Relaxed structures: GeI3

Hydrostatic pressure was applied to GeI3. The atoms and the lattice relaxed at each pressure.

GeI3 (R-3), relaxed in LDA (GPAW):
{"group": "R-3", "cell": {"a": 6.973, "c": 21.71}, "sites": [["Ge", "6c", 0, 0, 0.0559], ["I", "18f", 0.0074, 0.3243, 0.423]]}

GeI3 (R-3), at 2 GPa, relaxed in HSE06+D3 (VASP):
{"group": "R-3", "cell": {"a": 6.949, "c": 21.587}, "sites": [["Ge", "6c", 0, 0, 0.056], ["I", "18f", 0.003, 0.6566, 0.0887]]}

GeI3 (R-3), at 2 GPa, relaxed in rev-vdW-DF2 (Quantum ESPRESSO):
{"group": "R-3", "cell": {"a": 6.923, "c": 21.054}, "sites": [["Ge", "6c", 0, 0, 0.0576], ["I", "18f", 0.001, 0.3541, 0.0889]]}

GeI3 (R-3), at 2 GPa, relaxed in r2SCAN+D3(BJ) (VASP):
{"group": "R-3", "cell": {"a": 6.932, "c": 21.212}, "sites": [["Ge", "6c", 0, 0, 0.0568], ["I", "18f", 0.0017, 0.6528, 0.0886]]}

GeI3 (R-3), at 2 GPa, relaxed in LDA (GPAW):
{"group": "R-3", "cell": {"a": 6.752, "c": 20.595}, "sites": [["Ge", "6c", 0, 0, 0.058], ["I", "18f", 0.0007, 0.6418, 0.0896]]}

GeI3 (R-3), at 4 GPa, relaxed in HSE06+D3 (VASP):
{"group": "R-3", "cell": {"a": 6.769, "c": 20.689}, "sites": [["Ge", "6c", 0, 0, 0.0577], ["I", "18f", 0.0005, 0.6454, 0.089]]}

GeI3 (R-3), at 4 GPa, relaxed in rev-vdW-DF2 (Quantum ESPRESSO):
{"group": "R-3", "cell": {"a": 6.777, "c": 20.248}, "sites": [["Ge", "6c", 0, 0, 0.0592], ["I", "18f", 0.0013, 0.6388, 0.9113]]}

GeI3 (R-3), at 4 GPa, relaxed in r2SCAN+D3(BJ) (VASP):
{"group": "R-3", "cell": {"a": 6.784, "c": 20.438}, "sites": [["Ge", "6c", 0, 0, 0.0583], ["I", "18f", 0.0003, 0.3563, 0.9113]]}

GeI3 (R-3), at 4 GPa, relaxed in LDA (GPAW):
{"group": "R-3", "cell": {"a": 6.636, "c": 19.875}, "sites": [["Ge", "6c", 0, 0, 0.0595], ["I", "18f", 0.0017, 0.3666, 0.9109]]}

GeI3 (R-3), at 8 GPa, relaxed in HSE06+D3 (VASP):
{"group": "R-3", "cell": {"a": 6.571, "c": 19.525}, "sites": [["Ge", "6c", 0, 0, 0.0602], ["I", "18f", 0.0022, 0.3672, 0.9113]]}

GeI3 (R-3), at 8 GPa, relaxed in rev-vdW-DF2 (Quantum ESPRESSO):
{"group": "R-3", "cell": {"a": 6.6, "c": 19.218}, "sites": [["Ge", "6c", 0, 0, 0.0615], ["I", "18f", 0.0036, 0.6301, 0.9119]]}

GeI3 (R-3), at 8 GPa, relaxed in r2SCAN+D3(BJ) (VASP):
{"group": "R-3", "cell": {"a": 6.602, "c": 19.443}, "sites": [["Ge", "6c", 0, 0, 0.0604], ["I", "18f", 0.0025, 0.3672, 0.9117]]}

GeI3 (R-3), at 8 GPa, relaxed in LDA (GPAW):
{"group": "R-3", "cell": {"a": 6.491, "c": 18.913}, "sites": [["Ge", "6c", 0, 0, 0.0618], ["I", "18f", 0.0041, 0.3767, 0.9118]]}
